Relaxed crystal structures

MoOs2B (P-6m2), relaxed in r2SCAN:
{"group": "P-6m2", "cell": {"a": 2.822, "c": 7.294}, "sites": [["Mo", "1f", "2/3", "1/3", 0.5], ["Os", "2h", "1/3", "2/3", 0.2006], ["B", "1e", "2/3", "1/3", 0]]}

WMoB (Cmcm), relaxed in r2SCAN:
{"group": "Cmcm", "cell": {"a": 3.169, "b": 14.748, "c": 3.136}, "sites": [["Mo", "4c", 0, 0.0834, 0.25], ["W", "4c", 0, 0.2993, 0.25], ["B", "4c", 0, 0.4662, 0.25]]}
